Relaxed structures: amorphous As31Ge31S38

A learned potential made each cell by melting and quenching, and DFT then relaxed it at 0 K.

A cell of the glass, with its volume free (As30Ge30S37), relaxed in r2SCAN+rVV10:
97
Lattice="13.387 0 0 0 13.387 0 0 0 13.387" pbc="T T T"
S 12.708 9.703 0.028
Ge 1.985 4.285 0.07
As 11.805 3.632 0.286
S 6.2 7.122 0.322
As 11.604 11.594 0.317
S 0.793 0.543 0.374
Ge 9.986 5.465 1.079
As 7.82 12.563 1.197
S 2.264 10.957 1.425
As 9.703 0.716 1.65
Ge 13.286 2.122 1.623
S 11.636 6.95 1.682
As 4.133 0.394 1.905
As 8.361 2.723 2.028
Ge 0.629 9.301 1.953
S 1.118 4.019 2.124
S 5.086 4.195 2.324
Ge 5.983 2.078 2.524
As 7.769 8.704 2.589
As 8.072 6.195 2.698
Ge 11.099 11.207 2.704
As 4.184 8.061 2.873
S 5.202 11.884 3.134
Ge 3.42 10.401 3.179
S 2.764 1.18 3.433
S 13.037 10.727 3.581
Ge 10.98 7.538 3.717
Ge 12.274 1.315 3.786
As 9.624 9.575 3.89
As 10.287 13.244 3.855
As 2.616 6.552 4.061
S 11.569 3.415 4.195
Ge 6.164 8.087 4.346
Ge 4.398 4.81 4.389
S 9.451 6.068 4.471
S 6.046 1.632 4.724
Ge 3.958 2.379 5.024
S 12.664 7.696 5.137
S 2.66 10.998 5.204
S 0.162 0.697 5.549
Ge 4.64 12.108 5.498
As 6.307 5.934 5.661
S 8.842 2.159 5.925
S 6.204 9.857 5.925
As 10.745 3.459 6.278
As 2.78 7.649 6.254
S 1.378 4.352 6.456
Ge 11.973 6.215 6.784
Ge 8.483 10.349 6.858
As 3.154 1.067 6.996
Ge 12.157 1.531 7.103
As 4.788 6.757 7.424
Ge 1.017 6.388 7.498
S 7.366 12.529 7.667
Ge 8.849 0.961 7.806
As 0.14 9.949 7.83
As 6.088 2.965 7.855
Ge 1.796 2.847 8.005
S 10.82 13.311 7.954
S 10.478 7.487 8.134
Ge 5.309 9.243 8.235
S 4.827 1.214 8.492
S 0.01 1.837 8.936
As 2.245 9.227 8.901
Ge 4.704 4.675 9.045
S 7.744 9.435 9.028
S 9.055 4.331 9.057
Ge 12.074 8.545 9.243
As 7.871 2.488 9.575
As 1.939 6.94 9.729
S 2.76 3.772 9.789
As 13.225 11.501 9.803
Ge 7.374 11.551 9.792
As 12.648 4.943 10.081
S 11.317 10.405 10.341
S 3.115 12.087 10.31
S 4.896 8.375 10.927
Ge 10.349 4.534 10.959
S 5.721 4.906 11.032
As 13.21 7.16 10.997
As 9.105 12.796 10.996
As 1.803 10.359 11.06
Ge 5.205 11.879 11.119
S 5.45 0.629 11.726
Ge 1.925 1.392 11.888
As 0.203 3.522 11.907
As 10.369 2.356 12.147
S 9.562 6.172 12.245
Ge 4.686 6.487 12.182
S 8.642 9.206 12.371
Ge 6.428 8.991 12.532
Ge 7.527 0.549 12.556
As 8.057 2.92 12.966
Ge 9.249 11.295 12.972
S 3.508 2.748 13.075
S 2.708 6.428 13.231
S 5.451 10.896 13.161

A cell of the glass, with its volume free (As32Ge32S39), relaxed in r2SCAN+rVV10:
103
Lattice="13.851 0 0 0 13.851 0 0 0 13.851" pbc="T T T"
S 13.134 7.622 0.001
Ge 2.651 3.519 0.249
Ge 4.594 6.24 0.235
S 1.266 5.236 0.357
S 11.585 11.397 0.48
As 10.308 5.971 0.749
Ge 11.6 3.525 0.827
Ge 9.312 11.471 0.756
S 12.204 1.065 1.039
As 8.72 13.847 1.019
Ge 6.553 2.693 1.082
As 11.29 8.213 1.088
Ge 1.431 13.724 1.239
S 4.551 4.197 1.375
Ge 6.382 13.168 1.391
As 8.046 6.148 1.647
S 1.726 2.051 1.679
S 3.966 7.764 1.718
S 3.069 12.213 1.716
S 5.169 1.049 1.991
As 7.445 8.497 2.09
S 0.834 9.321 2.423
Ge 10.693 0.489 2.767
S 10.192 2.897 2.81
As 8.834 10.331 2.931
S 0.103 13.05 2.906
Ge 1.516 11.343 3.079
Ge 6.643 11.488 3.152
Ge 5.444 7.724 3.541
As 4.732 10.149 3.783
S 12.104 5.518 3.933
S 8.195 0.762 4.371
Ge 0.353 9.086 4.599
S 12.995 1.922 4.674
Ge 11.383 3.512 4.657
S 6.318 3.713 4.653
S 11.984 8.982 4.911
Ge 7.051 12.843 5.145
S 1.441 10.908 5.295
S 3.461 13.575 5.287
S 2.74 3.151 5.426
Ge 12.508 6.928 5.657
S 0.906 7.23 5.695
Ge 7.821 2.468 5.766
As 4.58 4.303 6.004
S 8.377 8.27 5.976
As 4.868 10.33 6.228
As 9.711 3.974 6.376
S 8.576 11.737 6.356
As 5.067 12.777 6.636
Ge 13.752 1.227 6.739
Ge 2.503 1.284 6.657
Ge 7.228 10.017 6.898
Ge 7.507 6.263 7.04
S 5.398 7.257 7.33
S 11.512 6.462 7.543
S 7.008 1.568 7.629
S 10.455 0.369 7.692
Ge 12.476 13.099 7.775
Ge 10.131 8.416 7.922
Ge 10.788 2.523 8.035
Ge 5.293 2.976 8.011
S 13.05 3.073 8.014
As 2.14 11.649 8.367
S 2.918 5.112 8.783
As 0.217 10.112 8.763
As 3.409 1.716 8.968
Ge 4.891 6.091 9.146
S 8.662 6.895 9.121
As 3.753 9.805 9.106
S 7.321 10.27 9.109
S 6.325 4.401 9.431
As 1.766 8.24 9.358
S 9.848 3.304 9.887
S 13.124 0.046 10.012
As 4.65 13.641 10.004
Ge 0.325 2.319 10.15
Ge 7.452 8.42 10.459
As 2.483 12.587 10.594
Ge 1.736 4.754 10.731
S 5.077 7.544 10.792
As 11.702 8.813 10.81
As 13.517 10.409 11.182
As 11.141 13.676 11.152
As 3.605 10.54 11.515
Ge 10.891 2.268 11.563
As 1.679 8.937 11.732
As 12.517 6.712 11.828
S 12.913 3.125 11.882
S 3.335 3.406 11.965
As 10.061 6.264 12.172
As 4.561 0.617 12.38
As 6.466 2.19 12.381
As 8.055 0.293 12.454
Ge 2.531 6.362 12.592
As 8.329 10.259 12.635
Ge 10.199 8.689 12.74
As 6.141 12.591 12.837
S 0.644 13.18 13.066
S 9.721 3.003 13.295
As 6.903 6.641 13.283
Ge 12.265 13.306 13.358
As 6.471 9.1 13.761

A cell of the glass, with its volume free (As30Ge30S37), relaxed in r2SCAN+rVV10:
97
Lattice="13.4609 0 0 0 13.4609 0 0 0 13.4609" pbc="T T T"
Ge 5.842 1.234 0.023
S 10.571 1.955 0.038
As 3.852 7.993 0.06
S 6.972 12.811 0.06
S 3.792 0.352 0.182
As 0.957 10.755 0.445
As 5.675 9.562 0.725
As 5.169 5.992 0.789
S 9.398 5.212 0.987
Ge 2.599 2.009 1.053
As 0.895 8.396 1.21
S 0.514 1.235 1.376
S 6.526 2.676 1.593
As 6.96 7.576 1.601
Ge 11.678 10.776 2.132
As 2.143 12.047 2.158
Ge 7.106 12.62 2.289
As 12.005 8.362 2.4
Ge 11.167 5.336 2.554
S 7.74 10.521 2.731
S 9.003 0.188 2.817
S 3.507 10.503 2.98
S 3.151 2.582 3.138
Ge 5.324 2.008 3.348
Ge 1.988 8.911 3.332
Ge 9.672 11.563 3.337
S 10.245 3.019 3.456
As 13.389 12.014 3.509
S 5.355 13.233 3.556
As 11.739 1.337 3.842
S 0.511 4.518 4.038
S 2.604 7.012 4.239
S 9.927 6.144 4.435
S 6.135 5.444 4.648
As 12.206 8.274 4.842
As 0.477 10.083 4.873
Ge 13.105 2.878 5.225
Ge 5.935 3.316 5.397
Ge 9.939 4.129 5.403
Ge 0.659 6.373 5.525
S 4.643 10.233 5.845
As 9.921 11.558 5.793
As 10.622 0.559 5.983
S 7.708 12.057 6.002
As 2.659 13.15 6.238
As 8.145 8.254 6.488
S 4.083 3.167 6.639
Ge 3.158 5.378 6.601
Ge 6.548 6.399 6.648
Ge 0.807 1.275 6.708
Ge 8.005 3.302 6.782
S 11.699 3.792 6.752
Ge 6.682 10.197 6.794
As 1.319 11.163 7.005
S 12.492 13.361 7.112
As 3.155 9.571 7.448
S 4.642 6.842 7.663
S 8.064 1.473 8.011
S 7.605 5.044 8.128
As 4.103 0.133 8.265
As 10.945 7.367 8.361
As 9.545 10.413 8.78
Ge 1.267 2.328 8.884
As 8.629 8.105 8.941
As 11.868 9.592 8.997
S 6.288 10.383 8.974
Ge 4.197 11.204 8.999
As 1.924 4.731 9.102
S 12.67 2.621 9.758
S 3.894 4.747 10.139
As 2.672 0.846 10.229
Ge 8.683 1.605 10.292
S 10.808 13.304 10.258
Ge 11.382 6.16 10.433
S 0.494 12.083 10.406
S 7.448 13.07 10.468
Ge 13.306 4.622 10.609
Ge 9.184 11.749 10.778
S 9.783 4.648 10.91
S 1.123 8.682 10.957
Ge 3.879 2.773 11.201
As 4.866 7.859 11.232
S 3.972 11.061 11.266
Ge 12.388 9.27 11.403
S 6.081 2.424 11.614
Ge 1.824 10.679 11.633
Ge 12.451 13.077 11.803
As 6.715 9.396 11.931
As 6.283 5.921 11.983
S 11.559 7.405 12.311
As 8.07 7.478 12.807
S 9.455 10.884 12.809
Ge 12.771 1.854 12.972
S 2.815 3.652 13.029
Ge 10.647 4.159 12.956
As 13.149 4.326 13.049
Ge 11.715 11.078 13.123

A cell of the glass, with its volume free (As32Ge32S39), relaxed in r2SCAN+rVV10:
103
Lattice="13.6842 0 0 0 13.6842 0 0 0 13.6842" pbc="T T T"
S 10.501 9.136 0.345
As 4.9 1.886 0.571
Ge 10.294 3.343 0.6
S 1.756 7.789 0.714
S 2.977 4.622 0.832
S 4.924 7.752 0.929
S 8.792 12.38 0.858
Ge 6.085 9.623 1.197
S 13.125 5.083 1.331
S 12.386 12.133 1.267
S 8.254 2.298 1.459
Ge 0.264 9.191 1.612
Ge 2.957 11.52 1.599
S 2.88 0.015 1.741
Ge 1.415 5.921 1.847
Ge 9.549 10.46 1.847
S 11.729 2.309 2.26
S 9.839 5.385 2.375
S 7.802 9.254 2.564
S 4.89 10.912 2.572
S 1.366 10.677 2.91
Ge 8.189 4.06 3.035
As 6.034 5.21 3.176
Ge 11.988 4.473 3.316
S 12.806 8.157 3.26
Ge 11.26 11.351 3.423
As 6.025 0.318 3.778
S 2.089 6.088 3.984
S 10.089 13.223 4.037
S 0.069 0.316 4.083
Ge 3.466 13.545 4.099
Ge 11.645 1.092 4.222
S 3.067 2.134 4.443
As 0.868 2.455 4.36
S 8.64 2.876 4.828
Ge 0.648 7.638 4.853
S 5.226 8.263 4.898
Ge 6.854 6.719 4.958
S 8.922 7.582 5.23
As 6.978 12.23 5.186
Ge 6.513 2.159 5.275
As 5.115 4.197 5.329
Ge 11.284 9.657 5.471
S 12.705 6.432 5.87
As 1.645 9.668 6
As 11.372 2.493 6.237
As 4.904 11.643 6.465
S 6.614 5.295 6.658
Ge 5.924 9.43 6.684
Ge 0.104 2.327 6.766
Ge 8.313 8.955 6.915
Ge 13.115 10.499 6.964
S 9.836 10.551 7.102
Ge 8.184 13.448 7.058
S 6.929 1.633 7.421
S 0.834 0.359 7.58
Ge 10.583 0.532 7.551
Ge 12.943 5.799 8.017
Ge 12.681 12.8 7.979
As 2.491 8.643 8.058
S 10.707 5.51 8.182
S 3.796 3.028 8.382
As 2.512 4.869 8.522
S 5.516 8.111 8.503
As 5.395 12.842 8.592
As 0.312 3.737 8.783
As 7.694 7.459 8.82
As 2.272 10.989 8.931
Ge 0.433 7.715 9.042
S 7.561 12.311 8.961
As 12.586 9.558 9.2
S 10.148 1.769 9.446
As 6.4 4.708 9.975
As 5.171 2.497 10.157
As 4.453 11.195 10.192
Ge 10.481 5.634 10.392
As 12.883 12.88 10.473
As 0.476 10.733 10.691
As 8.002 8.832 10.853
Ge 2.64 5.432 10.961
S 10.912 7.72 11.033
Ge 9.546 0.394 11.121
S 1.203 7.26 11.131
As 4.957 6.355 11.161
As 10.723 11.82 11.225
As 5.596 9.204 11.38
As 8.428 4.815 11.519
S 2.474 0.467 11.616
S 12.101 4.638 11.577
As 7.112 0.964 11.735
Ge 3.671 2.311 12.155
Ge 3.943 12.571 12.2
Ge 12.538 6.756 12.501
As 1.81 3.855 12.725
As 8.169 7.002 12.673
S 10.864 1.233 12.86
S 6.719 10.506 12.936
S 2.826 10.841 13.173
As 6.968 2.91 13.289
As 5.964 6.112 13.426
Ge 12.514 10.172 13.501
Ge 10.722 12.773 13.541
As 5.856 13.421 13.568

A cell of the glass, with its volume free (As30Ge30S37), relaxed in r2SCAN+rVV10:
97
Lattice="13.4163 0 0 0 13.4163 0 0 0 13.4163" pbc="T T T"
Ge 12.14 6.384 0.097
S 10.499 2.962 0.156
S 5.305 13.079 0.276
As 4.418 2.886 0.645
Ge 3.907 10.393 0.806
Ge 2.975 12.887 0.794
As 4.473 5.391 0.938
S 2.445 8.38 1.155
S 12.146 0.005 1.532
S 10.067 10.397 1.634
Ge 10.038 12.633 1.583
Ge 0.598 9.609 1.683
As 7.754 2.723 1.77
Ge 7.729 5.205 1.808
Ge 0.319 3.398 1.896
Ge 11.32 3.776 2.147
S 1.491 5.315 2.156
As 10.171 5.981 2.158
As 5.839 0.015 2.455
As 5.531 2.474 2.816
S 12.645 8.246 2.805
S 4.921 9.927 2.805
S 1.217 11.201 3.124
S 3.619 13.25 3.152
S 1.034 2.008 3.415
S 6.31 5.904 3.481
Ge 10.95 9.62 3.55
S 9.16 13.384 3.473
Ge 3.394 11.086 3.89
S 10.914 2.823 4.072
Ge 12.502 1.152 4.433
Ge 1.855 5.384 4.384
S 10.596 6.163 4.406
Ge 8.009 11.622 4.498
S 2.507 7.524 4.663
Ge 9.371 8.057 4.833
S 3.443 4.037 5.132
S 7.649 2.963 5.241
Ge 7.299 6.741 5.264
As 11.923 11.128 5.279
S 0.029 4.969 5.573
S 6.675 12.99 5.817
S 3.623 10.911 6.037
As 5.613 8.311 6.067
As 9.786 11.172 6.438
Ge 7.911 1.234 6.646
As 13.288 9.448 6.568
Ge 7.918 4.653 6.676
As 10.337 1.034 6.794
S 3.986 1.302 6.845
Ge 2.295 2.927 6.79
Ge 2.222 12.782 6.779
As 0.225 1.599 6.949
As 2.36 7.812 6.882
As 9.342 8.893 7.231
Ge 0.551 6.176 7.386
As 4.413 6.556 7.434
S 10.03 4.737 7.494
As 11.987 7.564 7.634
As 6.966 9.73 7.554
As 10.672 12.528 8.335
S 6.428 4.147 8.355
Ge 10.544 2.796 8.53
S 0.062 10.53 8.565
Ge 7.223 2.081 8.885
As 2.857 4.175 8.904
Ge 3.89 0.813 9.05
As 12.971 2.648 9.045
S 2.847 12.307 9.018
As 0.586 4.911 9.454
S 8.209 6.768 9.738
Ge 6.82 8.503 9.696
Ge 12.534 8.801 9.729
S 8.822 12.456 9.658
As 4.644 7.327 9.773
S 5.872 0.67 10.013
S 2.722 2.325 10.21
S 10.509 9.59 10.436
As 8.968 2.707 10.508
As 4.705 5.155 10.911
As 3.457 9.165 10.946
Ge 9.611 7.685 11.21
Ge 9.582 0.426 11.287
S 11.824 0.249 11.364
S 10.774 5.881 11.71
As 7.127 9.93 11.776
Ge 13.097 8.369 12.186
Ge 2.054 7.678 12.357
As 2.846 5.352 12.471
As 5.14 8.82 12.737
As 6.66 2.977 12.919
As 6.526 5.509 12.897
S 8.4 8.45 12.93
Ge 12.113 1.459 13.232
S 0.646 2.543 13.215
S 13.339 10.449 13.151
S 8.661 13.091 13.236

A cell of the glass, with its volume free (As32Ge32S39), relaxed in r2SCAN+rVV10:
103
Lattice="13.6523 0 0 0 13.6523 0 0 0 13.6523" pbc="T T T"
As 1.458 1.995 0.009
As 6.85 13.29 0.017
As 7.185 3.977 0.233
As 3.173 0.198 0.327
As 10.265 2.144 0.604
S 2.853 8.304 1.037
Ge 1.134 10.101 0.95
As 10.945 9.934 1.295
As 12.873 12.647 1.368
S 3.628 4.646 1.54
Ge 11.409 7.492 1.589
As 6.447 1.041 1.949
Ge 5.813 5.133 1.918
As 8.324 2.743 2.026
As 9.892 5.632 1.962
As 6.298 7.529 1.992
Ge 4.276 10.091 2.017
As 10.506 13.049 2.024
Ge 1.068 2.017 2.47
S 7.476 10.681 2.728
S 2.222 11.129 2.931
S 0.343 4.063 2.973
Ge 8.464 7.31 3.049
Ge 9.428 9.589 3.211
S 3.149 1.526 3.296
Ge 1.009 7.249 3.355
As 13.629 0.03 3.472
Ge 3.818 3.622 3.535
S 11.924 7.719 3.829
As 11.294 0.705 3.921
S 5.991 3.993 3.88
As 5.055 8.523 3.914
S 3.438 6.936 3.994
Ge 1.278 9.604 4.354
S 4.93 12.074 4.501
Ge 7.105 11.612 4.714
S 8.25 13.488 4.89
S 8.45 6.527 5.186
Ge 0.378 4.093 5.342
S 11.193 4.4 5.273
S 13.116 10.75 5.276
S 2.923 4.01 5.544
Ge 10.829 6.581 5.51
S 0.609 6.538 5.636
Ge 10.147 10.272 5.576
Ge 10.327 12.85 5.686
Ge 2.944 6.354 6.2
S 7.86 10.276 6.372
Ge 3.682 11.714 6.37
Ge 6.81 7.97 6.497
As 2.519 9.569 6.519
S 2.471 13.632 6.501
S 5.599 1.756 6.567
S 12.625 1.733 6.987
S 9.251 2.111 7.049
Ge 10.828 8.4 7.264
As 0.362 10.565 7.35
S 5.485 5.535 7.384
Ge 11.243 3.642 7.557
Ge 4.203 0.512 7.809
As 10.203 0.217 8.075
Ge 7.182 2.211 8.087
S 4.934 12.085 8.205
Ge 8.633 7.618 8.319
As 13.08 8.403 8.303
S 9.064 5.374 8.536
S 8.263 12.84 8.519
As 2.203 2.982 8.775
Ge 7.005 4.557 8.758
Ge 0.068 1.7 8.94
S 5.04 8.652 9.066
Ge 4.668 6.408 9.3
S 0.008 13.173 9.394
S 10.413 10.621 9.532
S 2.449 6.275 9.586
S 3.615 1.492 9.736
As 7.115 0.589 9.882
Ge 12.147 9.477 10.371
S 12.457 2.654 10.525
S 8.313 7.831 10.552
As 13.214 4.781 10.709
S 5.902 5.131 10.66
As 2.087 4.367 10.819
Ge 6.424 8.962 10.834
S 8.581 1.965 10.881
S 7.028 11.115 11.069
Ge 9.26 10.891 11.471
Ge 0.488 12.799 11.554
As 11.154 7.689 11.815
S 13.444 10.631 11.828
As 2.974 12.68 11.799
S 10.29 12.756 12.138
Ge 3.094 8.568 12.304
As 10.338 4.106 12.449
S 5.424 8.204 12.618
Ge 8.887 0.75 12.798
As 12.695 4.682 13.149
As 9.492 9.057 13.135
S 2.968 10.854 13.142
As 13.073 0.685 13.192
As 5.257 1.53 13.441
As 8.816 5.761 13.437
As 13.014 7.138 13.387
